Relaxed point defects in Nb2B3 (Cmcm)

Each is one defect in a periodic cell, named by the atoms that it adds and removes. Nearby atoms may have rearranged, and its site needn't be the most stable one. Unless it was free, the lattice is the bulk crystal's, which may come from another functional.

Zr in place of one Nb atom (B54Nb35Zr), relaxed in r2SCAN:
90
Lattice="0 0 9.3836 4.9624 -9.7438 0 19.8497 -19.4876 0" pbc="T T T"
B 23.149 -26.005 0.783
Nb 19.852 -23.428 0.783
B 18.193 -21.741 0.783
B 18.177 -19.944 0.783
Nb 16.535 -18.139 0.783
B 14.89 -16.264 0.783
Nb 11.584 -13.693 0.783
B 9.928 -11.998 0.783
B 6.641 -10.2 0.783
B 9.928 -10.189 0.783
Zr 4.965 -8.401 0.783
Nb 8.283 -8.395 0.783
B 6.632 -6.518 0.783
Nb 3.309 -3.949 0.783
B 1.662 -2.254 0.783
B 18.195 -22.701 2.348
B 14.89 -19.041 2.348
B 14.89 -17.229 2.348
B 9.928 -12.964 2.347
B 1.659 -3.214 2.348
B 23.144 -26.973 2.357
Nb 21.5 -25.274 2.352
Nb 16.536 -20.837 2.35
Nb 19.853 -20.831 2.351
B 18.179 -19.045 2.355
Nb 13.242 -15.53 2.352
Nb 8.282 -11.093 2.35
B 6.638 -9.302 2.356
B 6.636 -7.485 2.357
Nb 4.965 -5.785 2.355
B 23.157 -26.013 3.912
Nb 19.852 -23.43 3.909
B 18.196 -21.74 3.912
B 18.193 -19.933 3.913
Nb 16.534 -18.141 3.915
B 14.89 -16.267 3.913
Nb 11.582 -13.691 3.913
B 9.928 -12.001 3.911
B 6.625 -10.189 3.913
B 9.928 -10.191 3.911
Nb 4.965 -8.402 3.926
Nb 8.284 -8.397 3.915
B 6.623 -6.526 3.912
Nb 3.31 -3.947 3.913
B 1.66 -2.252 3.912
B 23.154 -26.975 5.475
Nb 21.505 -25.28 5.475
B 18.198 -22.7 5.475
Nb 16.544 -20.829 5.475
Nb 19.852 -20.83 5.475
B 14.89 -19.043 5.475
B 18.192 -19.041 5.475
B 14.89 -17.23 5.475
Nb 13.237 -15.536 5.475
B 9.927 -12.961 5.475
Nb 8.274 -11.086 5.475
B 6.627 -9.297 5.475
B 6.626 -7.487 5.475
Nb 4.965 -5.795 5.475
B 1.657 -3.213 5.475
B 23.157 -26.013 7.038
Nb 19.852 -23.43 7.041
B 18.195 -21.74 7.038
B 18.192 -19.933 7.037
Nb 16.534 -18.141 7.035
B 14.89 -16.267 7.037
Nb 11.582 -13.691 7.037
B 9.928 -12.001 7.039
B 6.625 -10.189 7.037
B 9.928 -10.191 7.038
Nb 4.965 -8.402 7.024
Nb 8.284 -8.397 7.035
B 6.623 -6.526 7.038
Nb 3.311 -3.947 7.037
B 1.66 -2.252 7.038
B 23.144 -26.973 8.593
Nb 21.5 -25.274 8.598
B 18.196 -22.702 8.601
Nb 16.536 -20.837 8.599
Nb 19.853 -20.831 8.598
B 14.89 -19.041 8.601
B 18.179 -19.045 8.594
B 14.89 -17.229 8.601
Nb 13.242 -15.53 8.597
B 9.928 -12.964 8.603
Nb 8.282 -11.093 8.599
B 6.639 -9.302 8.594
B 6.636 -7.485 8.593
Nb 4.965 -5.785 8.595
B 1.66 -3.214 8.601

Zr in place of one B atom (B53Nb36Zr), relaxed in r2SCAN:
90
Lattice="0 0 9.3836 4.9624 -9.7438 0 19.8497 -19.4876 0" pbc="T T T"
Nb 11.855 -13.831 0.635
Nb 3.038 -4.088 0.635
Nb 19.853 -23.42 0.734
B 18.231 -21.699 0.739
B 18.216 -19.894 0.746
B 14.89 -16.299 0.747
B 6.602 -10.15 0.746
B 1.624 -2.211 0.739
B 23.153 -26.026 0.751
Nb 16.538 -18.146 0.762
B 9.928 -10.191 0.805
Nb 4.965 -8.363 0.75
Nb 8.28 -8.402 0.762
B 6.627 -6.538 0.751
Zr 9.928 -12.565 1.545
B 23.152 -26.957 2.323
Nb 21.468 -25.31 2.325
B 18.275 -22.631 2.282
B 21.43 -22.631 2.282
Nb 19.853 -20.774 2.314
B 14.89 -19.05 2.34
B 18.241 -18.978 2.326
B 14.89 -17.258 2.337
Nb 13.275 -15.566 2.325
B 6.577 -9.235 2.326
B 6.628 -7.469 2.323
Nb 4.965 -5.801 2.329
Nb 16.741 -20.706 2.383
Nb 8.077 -10.962 2.383
B 9.928 -13.719 3.65
B 23.129 -26.016 3.887
Nb 19.852 -23.411 3.891
B 18.285 -21.657 3.907
B 18.247 -19.87 3.924
Nb 16.541 -18.131 3.911
B 11.614 -16.272 3.887
B 14.89 -16.294 3.9
Nb 11.912 -13.689 3.907
B 9.927 -11.993 3.906
B 9.928 -10.203 3.888
B 6.571 -10.126 3.924
Nb 4.965 -8.353 3.902
Nb 8.276 -8.387 3.911
Nb 2.981 -3.945 3.907
B 1.57 -2.169 3.907
B 9.928 -13 5.387
Nb 4.965 -5.728 5.387
B 23.154 -26.947 5.458
Nb 21.481 -25.283 5.468
B 18.279 -22.618 5.495
B 21.426 -22.617 5.495
Nb 16.558 -20.819 5.462
Nb 19.852 -20.768 5.495
B 14.89 -19.052 5.457
B 18.204 -19.001 5.473
B 14.89 -17.253 5.46
Nb 13.261 -15.539 5.468
Nb 8.26 -11.075 5.462
B 6.614 -9.257 5.473
B 6.626 -7.46 5.458
Nb 19.852 -23.432 7.01
B 18.214 -21.701 7.02
B 18.19 -19.9 7.035
Nb 16.538 -18.151 7.023
B 14.89 -16.292 7.015
Nb 11.609 -13.677 6.988
B 9.928 -12.016 7.021
B 6.628 -10.157 7.035
B 9.928 -10.215 7.028
Nb 4.965 -8.365 7.017
Nb 8.28 -8.408 7.023
B 3.315 -6.507 7.005
B 6.615 -6.507 7.005
Nb 3.284 -3.933 6.988
B 1.642 -2.214 7.02
B 18.247 -22.638 8.534
B 9.928 -13.036 8.525
B 1.609 -3.15 8.534
B 23.155 -26.966 8.573
Nb 21.485 -25.297 8.563
Nb 16.533 -20.844 8.598
Nb 19.853 -20.787 8.568
B 14.89 -19.065 8.603
B 18.198 -19.014 8.581
B 14.89 -17.261 8.583
Nb 13.258 -15.553 8.563
Nb 8.284 -11.1 8.598
B 6.62 -9.27 8.581
B 6.625 -7.478 8.573
Nb 4.965 -5.766 8.587
